Relaxed structures from a DFT study of these cases:
- an O vacancy with 2 La in place of 2 Hf beside it near the interface of monoclinic HfO2(001) on amorphous SiO2
- an O vacancy near the interface of monoclinic HfO2(001) on amorphous SiO2

They can include metastable forms and reference structures, such as a clean host or a free molecule. Learned potentials proposed many of the starting structures, and made any amorphous part.

A periodic cell (Hf48La2O177Si39), relaxed in r2SCAN:
266
Lattice="11.4649 0 0 0.1224 11.5557 0 0 0 26.6217" pbc="T T T"
O 0.536 4.069 0.039
O 10.495 1.829 0.099
O 2.89 8.626 0.055
O 7.956 8.829 0.111
O 3.451 11.302 0.069
O 1.181 6.719 0.18
O 6.173 4.146 0.272
O 2.775 2.284 0.469
O 9.658 5.293 0.526
O 0.598 9.3 0.474
O 7.455 0.259 0.594
O 5.492 7.022 0.717
Hf 5.684 11.393 0.684
Hf 3.586 6.78 0.923
Hf 10.015 9.004 0.976
Hf 0.788 2.221 1.213
Hf 7.77 4.486 1.228
Hf 4.735 3.181 1.344
Hf 9.127 0.771 1.391
Hf 2.415 10.074 1.529
Hf 0.152 5.576 1.575
O 3.642 4.904 1.727
Hf 6.849 7.978 1.683
O 1.211 0.301 1.762
O 8.332 2.685 1.805
O 5.898 9.727 1.893
O 10.672 7.358 2.015
O 5.487 1.441 2.327
O 10.142 10.678 2.389
O 0.927 3.767 2.52
O 7.765 6.154 2.455
O 3.309 8.34 2.543
O 10.838 1.732 2.739
O 8.64 8.651 2.731
O 3.88 10.943 2.743
O 6.309 4.011 2.8
O 1.692 6.254 2.829
O 3.528 2.83 3.147
O 10.337 5.105 3.211
O 1.244 9.705 3.235
O 8.144 0.543 3.26
O 5.893 7.566 3.479
Hf 0.36 11.544 3.647
Hf 7.182 2.299 3.669
Hf 2.656 4.606 3.68
Hf 9.532 6.962 3.726
Hf 4.86 9.344 3.742
Hf 3.994 1.05 3.974
Hf 10.903 3.356 4.145
Hf 1.798 7.924 4.127
Hf 8.695 10.299 4.099
Hf 6.347 5.679 4.165
O 1.968 0.726 4.402
O 8.899 3.004 4.517
O 4.35 5.367 4.473
O 6.684 10.004 4.466
O 11.262 7.503 4.621
O 5.889 1.307 5.001
O 10.574 10.555 5.043
O 1.342 3.644 5.063
O 8.244 5.937 5.105
O 3.667 8.246 5.143
O 11.2 1.475 5.344
O 4.404 10.726 5.338
O 6.649 3.775 5.353
O 2.106 6.086 5.442
O 8.998 8.4 5.391
O 3.611 2.1 5.761
O 10.537 4.437 5.923
O 1.385 9.033 5.88
O 8.303 11.339 5.9
O 5.984 6.604 6.04
Hf 1.646 1.722 6.274
Hf 8.528 4.045 6.331
Hf 6.31 10.969 6.29
Hf 3.965 6.338 6.392
Hf 10.898 8.623 6.376
Hf 5.332 2.713 6.645
Hf 9.936 0.425 6.714
Hf 3.13 9.651 6.738
Hf 0.829 5.042 6.792
Hf 7.712 7.38 6.793
O 4.415 4.5 7.106
O 6.761 9.168 7.12
O 2.242 11.479 7.124
O 9.06 2.267 7.183
O 11.489 6.918 7.376
O 1.624 3.321 7.643
O 6.248 1.06 7.664
O 8.636 5.677 7.742
O 4.018 7.967 7.747
O 10.894 10.289 7.652
O 4.809 10.545 7.946
O 0.138 1.237 7.952
O 7.071 3.615 7.955
O 9.402 8.186 8.044
O 2.522 5.849 8.1
O 4.128 2.291 8.293
O 8.795 0.09 8.49
O 1.984 9.258 8.465
O 11.115 4.664 8.561
O 6.712 7.083 8.66
Hf 7.886 1.888 8.926
Hf 3.505 4.123 8.997
Hf 5.691 8.889 8.989
Hf 1.188 11.121 8.952
Hf 10.281 6.482 9.065
Hf 4.707 0.61 9.314
Hf 0.102 2.846 9.305
Hf 9.392 9.872 9.331
Hf 7.209 5.227 9.353
Hf 2.572 7.539 9.435
O 5.239 4.907 9.701
O 7.434 9.523 9.767
O 2.794 0.162 9.86
O 9.604 2.406 9.92
O 1.885 3.458 10.188
O 11.257 10.139 10.211
O 6.522 0.924 10.347
O 9.091 5.325 10.338
O 0.591 6.619 10.284
O 4.431 7.781 10.299
O 0.423 1.034 10.51
O 7.33 3.351 10.552
O 5.19 10.313 10.588
O 4.371 2.309 10.716
O 3.05 5.649 10.689
O 9.802 7.923 10.712
O 1.965 8.829 10.965
O 8.959 11.066 11.082
O 11.213 3.807 11.3
O 6.965 6.21 11.351
Hf 1.321 5.013 11.545
Hf 4.971 6.088 11.518
Hf 9.176 3.644 11.59
Hf 7.029 10.556 11.608
Hf 0.141 8.369 11.726
Hf 10.591 0.082 11.784
La 2.419 1.574 11.785
Hf 5.99 2.362 11.876
Hf 8.488 7.172 12.354
O 7.707 8.881 12.402
La 3.757 9.141 12.444
O 4.998 4.269 12.661
O 1.788 7.067 12.711
O 10.95 9.924 12.708
O 2.471 3.7 12.802
O 7.168 0.763 12.904
O 9.625 1.701 12.863
O 4.721 7.315 12.969
O 4.593 1.261 13.101
O 7.594 3.171 13.092
O 9.506 4.96 13.096
O 0.738 0.511 13.176
O 10.577 7.196 13.233
O 5.663 10.388 13.246
Si 8.203 1.771 13.673
Si 3.747 4.134 13.704
O 0.645 5.227 13.813
Si 10.527 5.745 14.035
Si 5.021 0.065 14.131
Si 1.88 6.313 14.127
O 1.41 9.655 14.311
O 3.249 5.526 14.357
O 8.27 6.951 14.386
Si 0.659 11.159 14.473
O 3.777 10.979 14.799
O 4.132 3.183 14.937
O 10.599 11.079 15.035
O 8.11 1.686 15.303
O 5.85 0.488 15.43
O 1.719 7.256 15.407
O 10.416 5.416 15.614
O 1.395 0.243 15.721
Si 1.381 8.788 15.716
O 8.801 9.216 15.702
Si 8.213 7.689 15.802
Si 10.143 9.976 16.137
Si 2.888 11.047 16.168
Si 6.82 1.425 16.299
O 11.357 8.904 16.285
O 6.71 7.732 16.369
Si 4.566 3.485 16.472
O 2.503 9.521 16.627
O 6.021 2.791 16.684
O 4.625 5.075 16.714
O 9.032 6.962 17.031
Si 10.243 5.91 17.156
O 3.454 0.273 17.385
O 3.38 2.886 17.397
O 10.017 10.71 17.546
O 0.145 6.625 17.633
O 4.538 7.633 17.644
O 7.175 0.679 17.688
Si 6.055 8.226 17.75
O 6.327 9.81 17.831
Si 4.167 6.069 17.909
O 2.595 5.942 18.185
Si 3.025 1.577 18.268
O 10.011 4.74 18.283
O 1.461 1.472 18.655
Si 6.978 11.003 18.717
Si 1.209 6.427 18.829
O 6.653 7.613 19.14
O 5.015 5.554 19.187
Si 9.968 10.679 19.153
O 8.375 10.655 19.49
O 3.944 1.656 19.577
O 1.406 7.816 19.607
O 10.63 0.427 19.68
Si 10.732 4.426 19.738
O 0.62 5.308 19.827
O 10.753 9.402 19.787
O 5.844 11.286 19.828
Si 0.389 1.46 19.885
O 11.146 2.893 19.924
Si 6.146 6.352 20.016
O 7.403 5.403 20.318
O 1.777 10.234 20.439
Si 0.721 8.995 20.451
Si 4.787 0.768 20.626
O 9.799 4.8 20.999
O 1.208 1.088 21.253
O 5.844 1.72 21.379
O 5.445 6.77 21.426
O 3.669 0.035 21.572
Si 8.318 4.976 21.581
Si 2.188 11.296 21.613
O 5.203 4.165 21.957
O 0.514 8.544 21.998
O 7.73 3.559 22.161
Si 6.224 2.96 22.324
Si 5.021 5.671 22.539
O 8.283 6.167 22.7
O 1.709 10.624 23.029
O 3.531 5.81 23.08
Si 0.736 9.34 23.393
O 6.013 2.382 23.828
O 5.988 5.808 23.83
Si 7.379 6.579 24.002
O 10.769 9.806 23.952
O 10.103 0.692 24.326
O 1.703 4.662 24.344
O 7.103 8.141 24.265
O 11.237 2.963 24.404
Si 3.217 5.15 24.538
O 8.271 10.387 24.494
O 3.502 1.396 24.557
O 1.335 8.384 24.554
O 10.701 5.48 24.742
Si 9.794 10.754 24.804
Si 4.786 2.385 24.86
O 4.145 3.859 24.885
Si 0.328 4.34 25.054
Si 11.083 1.592 25.198
O 8.138 5.999 25.318
Si 7.27 9.391 25.304
O 1.111 1.025 25.648
O 3.467 6.193 25.688
O 5.937 10.172 25.723
Si 9.688 6.199 25.772
Si 2.744 1.062 25.955
O 10.143 7.708 25.997
Si 1.388 8.198 26.16
O 5.213 1.809 26.331
O 9.973 10.755 26.42

A periodic cell (Hf48La2O177Si39, charge -1, net moment 1 μB), relaxed in r2SCAN:
266
Lattice="11.4649 0 0 0.1224 11.5557 0 0 0 26.6217" pbc="T T T"
O 10.51 1.805 0.108
O 0.528 4.065 0.055
O 2.883 8.633 0.092
O 7.939 8.816 0.118
O 3.462 11.308 0.092
O 1.179 6.717 0.205
O 6.167 4.162 0.293
O 2.774 2.286 0.481
O 9.63 5.287 0.515
O 0.585 9.291 0.512
O 7.456 0.238 0.61
O 5.465 7.017 0.738
Hf 5.68 11.387 0.705
Hf 3.561 6.772 0.95
Hf 9.996 8.994 0.993
Hf 0.789 2.21 1.234
Hf 7.765 4.473 1.253
Hf 9.124 0.763 1.411
Hf 4.73 3.182 1.376
Hf 0.13 5.567 1.594
Hf 2.403 10.072 1.567
O 3.618 4.893 1.738
Hf 6.823 7.973 1.701
O 1.206 0.296 1.785
O 8.315 2.665 1.812
O 5.867 9.72 1.906
O 10.641 7.341 2.021
O 5.466 1.422 2.345
O 10.128 10.663 2.401
O 0.902 3.754 2.537
O 7.738 6.145 2.464
O 3.285 8.32 2.576
O 10.819 1.716 2.748
O 8.617 8.641 2.741
O 6.285 3.99 2.813
O 1.662 6.24 2.846
O 3.856 10.924 2.782
O 3.503 2.815 3.162
O 10.305 5.088 3.21
O 8.13 0.528 3.276
O 1.228 9.696 3.265
O 5.872 7.555 3.497
Hf 7.149 2.274 3.691
Hf 2.619 4.59 3.707
Hf 9.499 6.948 3.742
Hf 0.329 11.53 3.675
Hf 4.83 9.326 3.78
Hf 3.963 1.036 4.005
Hf 8.663 10.283 4.125
Hf 10.866 3.337 4.163
Hf 6.312 5.661 4.183
Hf 1.772 7.908 4.163
O 1.936 0.702 4.431
O 8.863 2.991 4.515
O 4.315 5.355 4.477
O 6.652 9.993 4.476
O 11.232 7.494 4.625
O 5.854 1.289 5.016
O 1.304 3.626 5.079
O 8.209 5.92 5.107
O 10.546 10.537 5.063
O 3.643 8.225 5.183
O 11.166 1.455 5.357
O 6.609 3.754 5.358
O 2.071 6.067 5.45
O 8.964 8.379 5.397
O 4.373 10.7 5.377
O 3.569 2.082 5.773
O 10.49 4.417 5.923
O 1.358 8.999 5.922
O 8.268 11.302 5.923
O 5.945 6.564 6.054
Hf 1.609 1.691 6.305
Hf 6.272 10.931 6.327
Hf 8.48 4.015 6.351
Hf 3.925 6.314 6.419
Hf 10.859 8.601 6.399
Hf 5.29 2.692 6.671
Hf 9.9 0.399 6.751
Hf 0.775 5.027 6.806
Hf 7.676 7.351 6.805
Hf 3.103 9.615 6.805
O 4.351 4.47 7.105
O 6.707 9.124 7.12
O 8.997 2.232 7.168
O 2.227 11.454 7.165
O 11.428 6.89 7.371
O 6.188 1.026 7.67
O 1.587 3.306 7.661
O 8.568 5.639 7.744
O 10.866 10.251 7.68
O 3.987 7.91 7.8
O 0.105 1.205 7.957
O 6.996 3.583 7.955
O 4.776 10.489 7.99
O 2.456 5.825 8.104
O 9.353 8.155 8.051
O 4.064 2.259 8.298
O 8.771 0.057 8.511
O 11.056 4.644 8.545
O 1.97 9.228 8.537
O 6.664 7.056 8.66
Hf 7.819 1.846 8.947
Hf 3.382 4.087 8.989
Hf 5.659 8.837 9.032
Hf 1.162 11.099 8.997
Hf 10.228 6.458 9.091
Hf 0.041 2.828 9.326
Hf 4.675 0.596 9.351
Hf 7.119 5.2 9.365
Hf 9.373 9.833 9.365
Hf 2.54 7.474 9.512
O 5.125 4.881 9.697
O 7.396 9.537 9.746
O 2.771 0.076 9.944
O 9.541 2.358 9.883
O 1.833 3.397 10.226
O 11.256 10.098 10.244
O 6.513 0.86 10.335
O 8.976 5.349 10.337
O 0.522 6.621 10.288
O 4.398 7.773 10.402
O 0.398 1.002 10.524
O 7.275 3.32 10.53
O 5.164 10.278 10.643
O 4.335 2.194 10.706
O 2.948 5.64 10.702
O 9.737 7.923 10.713
O 1.948 8.735 11.08
O 8.965 10.993 11.125
O 11.083 3.808 11.175
O 6.796 6.213 11.343
Hf 9.084 3.592 11.572
Hf 4.849 5.771 11.592
Hf 7.03 10.54 11.638
Hf 1.188 4.976 11.651
Hf 10.606 0.019 11.821
La 2.412 1.62 11.817
Hf 11.536 8.282 11.797
Hf 5.906 2.382 11.96
Hf 8.392 7.07 12.32
O 7.561 8.802 12.349
La 3.812 9.211 12.292
O 5.163 4.113 12.483
O 9.605 1.655 12.816
O 2.477 3.778 12.821
O 10.99 9.88 12.775
O 1.552 6.915 12.852
O 7.176 0.65 12.985
O 9.211 5.014 13.009
O 7.589 3.078 13.086
O 0.614 0.741 13.221
O 4.58 1.216 13.153
O 4.095 6.907 13.185
O 10.459 7.093 13.194
O 5.614 10.334 13.309
O 0.3 4.764 13.472
Si 8.215 1.702 13.668
Si 10.461 5.57 13.884
Si 2.68 6.732 13.993
Si 5.07 0.06 14.192
O 8.046 6.947 14.325
O 1.592 10.091 14.297
Si 2.404 3.854 14.461
Si 0.756 11.496 14.59
O 2.523 5.42 14.886
O 3.882 11.073 15.002
O 3.816 3.229 15.065
O 2.641 7.918 15.1
O 10.776 11.141 15.242
O 8.195 1.722 15.306
O 5.975 0.5 15.436
O 10.345 5.306 15.487
O 9.003 9.123 15.477
Si 1.668 9.08 15.585
O 1.549 0.694 15.719
Si 8.234 7.691 15.713
O 0.135 8.723 15.922
Si 10.353 9.778 16.036
Si 6.863 1.541 16.257
Si 2.942 11.38 16.274
Si 4.583 3.661 16.422
O 6.797 7.913 16.396
O 6.038 2.931 16.469
O 4.711 5.273 16.582
O 2.357 9.939 16.782
O 9.056 6.924 16.921
Si 10.241 5.835 17.008
O 0.174 6.526 17.446
O 3.563 0.596 17.466
O 3.596 3.214 17.64
O 4.59 7.798 17.611
O 10.159 10.159 17.575
O 7.166 0.892 17.714
Si 4.214 6.221 17.806
Si 6.11 8.383 17.759
O 6.378 9.967 17.837
O 2.643 6.107 18.101
O 9.997 4.702 18.186
Si 3.147 1.871 18.39
O 1.562 1.789 18.676
Si 1.187 6.411 18.693
Si 7.021 11.173 18.702
O 5.043 5.67 19.087
Si 10.042 10.631 19.098
O 6.657 7.747 19.167
O 10.795 0.417 19.299
O 8.456 10.834 19.402
O 1.202 7.78 19.536
Si 10.714 4.409 19.644
O 0.657 5.217 19.652
Si 0.413 1.506 19.789
O 3.987 1.82 19.751
O 5.894 11.409 19.836
O 11.031 2.862 19.951
Si 6.139 6.442 19.977
O 10.698 9.498 20.056
O 7.385 5.476 20.281
O 1.824 10.129 20.443
Si 0.698 8.95 20.501
Si 4.815 0.818 20.698
O 9.8 4.888 20.895
O 1.167 1.009 21.158
O 5.402 6.789 21.392
O 5.877 1.69 21.536
Si 8.329 5.043 21.519
O 3.664 0.019 21.553
Si 2.183 11.253 21.57
O 5.212 4.17 21.946
O 0.592 8.458 22.046
O 7.752 3.625 22.124
Si 6.261 3.007 22.369
Si 5.017 5.683 22.512
O 8.3 6.227 22.649
O 1.694 10.624 23.007
O 3.536 5.807 23.086
Si 0.752 9.324 23.407
O 6.008 5.829 23.782
O 6.079 2.499 23.904
O 10.769 9.784 23.936
Si 7.395 6.607 23.962
O 10.13 0.672 24.332
O 7.099 8.16 24.254
O 11.25 2.954 24.42
O 1.711 4.663 24.363
O 8.278 10.388 24.504
O 3.55 1.416 24.578
Si 3.221 5.168 24.555
O 1.349 8.406 24.594
O 10.713 5.476 24.75
Si 9.808 10.736 24.806
Si 4.821 2.426 24.901
O 4.147 3.884 24.924
Si 0.335 4.335 25.07
Si 11.104 1.577 25.208
O 8.151 6.008 25.264
Si 7.268 9.396 25.311
O 1.137 1.013 25.641
O 3.457 6.227 25.692
O 5.936 10.181 25.726
Si 9.684 6.197 25.765
Si 2.768 1.068 25.965
O 10.141 7.704 26.002
Si 1.384 8.201 26.197
O 5.23 1.824 26.366
O 9.98 10.734 26.421

A periodic cell (Hf48La2O177Si39, charge -2), relaxed in r2SCAN:
266
Lattice="11.4649 0 0 0.1224 11.5557 0 0 0 26.6217" pbc="T T T"
O 10.539 1.807 0.11
O 0.547 4.071 0.059
O 2.912 8.638 0.058
O 7.973 8.832 0.122
O 3.489 11.315 0.082
O 1.196 6.724 0.198
O 6.203 4.168 0.292
O 2.791 2.297 0.464
O 9.667 5.301 0.526
O 0.617 9.302 0.491
O 7.484 0.255 0.598
O 5.504 7.044 0.706
Hf 5.708 11.401 0.718
Hf 3.605 6.792 0.956
Hf 10.032 9.006 1
Hf 0.815 2.222 1.242
Hf 7.798 4.482 1.259
Hf 9.147 0.774 1.414
Hf 4.765 3.193 1.378
Hf 2.434 10.076 1.548
Hf 0.166 5.579 1.603
O 3.675 4.914 1.746
Hf 6.859 7.975 1.704
O 1.242 0.31 1.777
O 8.356 2.677 1.813
O 5.915 9.731 1.899
O 10.694 7.363 2.036
O 5.498 1.433 2.335
O 10.155 10.673 2.386
O 0.937 3.767 2.538
O 7.77 6.154 2.461
O 3.314 8.338 2.527
O 8.653 8.643 2.742
O 10.854 1.726 2.751
O 6.323 3.992 2.816
O 1.708 6.244 2.845
O 3.893 10.938 2.762
O 3.526 2.819 3.143
O 10.337 5.099 3.204
O 1.249 9.7 3.234
O 8.155 0.537 3.266
O 5.883 7.551 3.476
Hf 7.189 2.288 3.709
Hf 2.659 4.599 3.721
Hf 0.373 11.543 3.673
Hf 9.54 6.959 3.759
Hf 4.864 9.342 3.767
Hf 4 1.05 4.006
Hf 1.799 7.922 4.15
Hf 8.697 10.293 4.125
Hf 10.907 3.359 4.177
Hf 6.352 5.669 4.193
O 1.979 0.693 4.437
O 8.905 3 4.522
O 4.362 5.324 4.503
O 6.688 9.987 4.476
O 11.27 7.462 4.667
O 5.882 1.309 5.004
O 10.577 10.564 5.039
O 1.346 3.646 5.077
O 8.25 5.934 5.096
O 3.646 8.256 5.094
O 11.215 1.48 5.354
O 6.655 3.767 5.37
O 9.014 8.395 5.403
O 4.42 10.718 5.368
O 2.119 6.081 5.463
O 3.601 2.127 5.755
O 10.532 4.46 5.915
O 1.384 9.042 5.882
O 8.299 11.334 5.897
O 5.996 6.576 6.045
Hf 1.651 1.703 6.323
Hf 6.315 10.936 6.335
Hf 8.521 4.041 6.362
Hf 3.975 6.309 6.441
Hf 10.912 8.604 6.424
Hf 9.937 0.426 6.73
Hf 5.308 2.719 6.692
Hf 0.834 5.028 6.838
Hf 7.703 7.384 6.824
Hf 3.145 9.621 6.769
O 6.766 9.15 7.126
O 9.042 2.264 7.172
O 4.451 4.502 7.206
O 2.294 11.495 7.198
O 0.115 6.966 7.498
O 4.076 7.973 7.599
O 10.89 10.277 7.637
O 6.223 1.047 7.653
O 1.576 3.294 7.652
O 8.606 5.664 7.732
O 0.123 1.203 7.961
O 7.038 3.596 7.978
O 9.396 8.167 8.047
O 4.81 10.52 7.999
O 2.501 5.779 8.128
O 4.066 2.268 8.294
O 8.787 0.087 8.462
O 11.076 4.654 8.526
O 1.956 9.238 8.471
O 6.737 7.072 8.708
Hf 7.853 1.858 8.947
Hf 1.174 11.11 8.989
Hf 10.219 6.457 9.112
Hf 5.65 8.822 9.084
Hf 3.522 4.093 9.151
Hf 4.706 0.569 9.312
Hf 0.07 2.853 9.33
Hf 9.355 9.882 9.336
Hf 7.181 5.2 9.402
Hf 2.203 7.424 9.439
O 7.388 9.664 9.695
O 5.187 5.074 9.782
O 9.57 2.344 9.899
O 2.957 11.548 10.023
O 4.035 7.835 10.061
O 1.851 3.431 10.22
O 11.197 10.21 10.181
O 6.454 0.936 10.332
O 9.065 5.247 10.276
O 0.465 6.508 10.36
O 0.446 1.022 10.509
O 7.298 3.322 10.531
O 4.314 2.464 10.679
O 9.747 7.883 10.727
O 2.982 5.694 10.807
O 1.742 8.727 11.002
O 8.917 11.042 11.085
O 11.136 3.758 11.232
O 5.855 8.438 11.292
O 6.978 6.081 11.425
Hf 4.971 6.453 11.401
Hf 9.126 3.605 11.592
Hf 1.257 4.95 11.734
Hf 7.026 10.322 11.662
Hf 10.562 0.045 11.765
La 2.372 1.613 11.822
La 3.759 9.577 11.842
Hf 5.927 2.395 11.852
Hf 11.475 8.245 11.883
Hf 8.398 7.124 12.486
O 5.023 4.444 12.618
O 8.037 8.986 12.679
O 10.961 9.917 12.725
O 9.541 1.688 12.797
O 2.554 3.645 12.826
O 7.091 0.68 12.926
O 1.505 6.938 12.851
O 9.273 4.994 13.04
O 4.053 7.434 13
O 4.565 1.298 13.05
O 7.499 3.114 13.08
O 0.579 0.698 13.212
O 5.532 10.382 13.241
O 10.431 7.102 13.348
O 0.376 4.794 13.537
Si 8.134 1.715 13.625
Si 3.816 4.2 13.668
Si 2.767 6.922 13.848
Si 10.512 5.537 13.941
Si 5.035 0.128 14.108
O 1.512 9.995 14.313
O 3.21 5.494 14.404
O 7.965 6.844 14.435
Si 0.669 11.409 14.557
O 4.275 3.272 14.921
O 3.779 11.233 14.874
O 2.454 7.729 15.217
O 10.665 11.078 15.176
O 8.157 1.709 15.265
O 5.889 0.57 15.402
O 10.329 5.247 15.538
Si 1.617 9.015 15.619
O 8.947 9.042 15.586
O 1.411 0.595 15.743
Si 8.19 7.61 15.806
O 11.554 8.75 16.062
Si 10.283 9.773 16.07
Si 2.885 11.357 16.205
Si 6.867 1.505 16.256
Si 4.688 3.639 16.437
O 6.748 7.823 16.48
O 6.115 2.891 16.682
O 4.763 5.239 16.683
O 2.435 9.876 16.728
O 9.021 6.841 17.004
Si 10.229 5.777 17.052
O 3.496 0.537 17.432
O 3.512 3.133 17.443
O 0.156 6.488 17.484
O 10.085 10.275 17.576
O 7.241 0.773 17.655
O 4.547 7.768 17.696
Si 6.069 8.345 17.819
Si 4.201 6.183 17.875
O 6.359 9.922 17.866
O 2.628 6.024 18.124
O 10.005 4.65 18.239
Si 3.104 1.843 18.306
O 1.531 1.785 18.673
Si 1.184 6.386 18.715
Si 7.031 11.131 18.702
Si 10.019 10.642 19.122
O 5.005 5.659 19.186
O 6.634 7.738 19.229
O 10.761 0.426 19.374
O 1.243 7.776 19.525
O 8.434 10.796 19.471
O 3.988 1.851 19.649
Si 10.718 4.402 19.699
O 0.65 5.227 19.713
Si 0.409 1.505 19.814
O 5.888 11.441 19.798
O 11.046 2.864 20.022
Si 6.129 6.435 20.039
O 10.715 9.473 20.012
O 7.381 5.469 20.316
O 1.829 10.14 20.421
Si 0.716 8.949 20.477
Si 4.803 0.865 20.629
O 9.802 4.893 20.942
O 1.179 1.013 21.172
O 3.67 0.058 21.498
O 5.855 1.741 21.474
O 5.429 6.812 21.462
Si 8.328 5.041 21.553
Si 2.2 11.256 21.553
O 5.221 4.196 21.976
O 0.607 8.464 22.024
O 7.756 3.617 22.144
Si 6.257 3.012 22.363
Si 5.028 5.698 22.565
O 8.294 6.222 22.682
O 1.738 10.61 22.989
O 3.539 5.824 23.108
Si 0.778 9.322 23.391
O 6.012 5.83 23.841
O 6.08 2.464 23.882
O 10.8 9.799 23.915
Si 7.4 6.61 24.001
O 10.146 0.679 24.328
O 7.109 8.166 24.273
O 11.258 2.957 24.425
O 1.722 4.651 24.363
O 8.306 10.383 24.494
O 3.563 1.413 24.57
Si 3.227 5.162 24.569
O 1.364 8.395 24.575
O 10.726 5.48 24.751
Si 9.835 10.737 24.8
Si 4.832 2.417 24.895
O 4.168 3.881 24.906
Si 0.345 4.335 25.077
Si 11.124 1.576 25.21
O 8.171 6.017 25.296
Si 7.293 9.409 25.322
O 1.157 1.003 25.621
O 3.467 6.211 25.708
O 5.964 10.2 25.726
Si 9.712 6.208 25.778
Si 2.782 1.07 25.961
O 10.168 7.716 26.001
Si 1.411 8.203 26.182
O 5.25 1.834 26.36
O 10.011 10.735 26.41
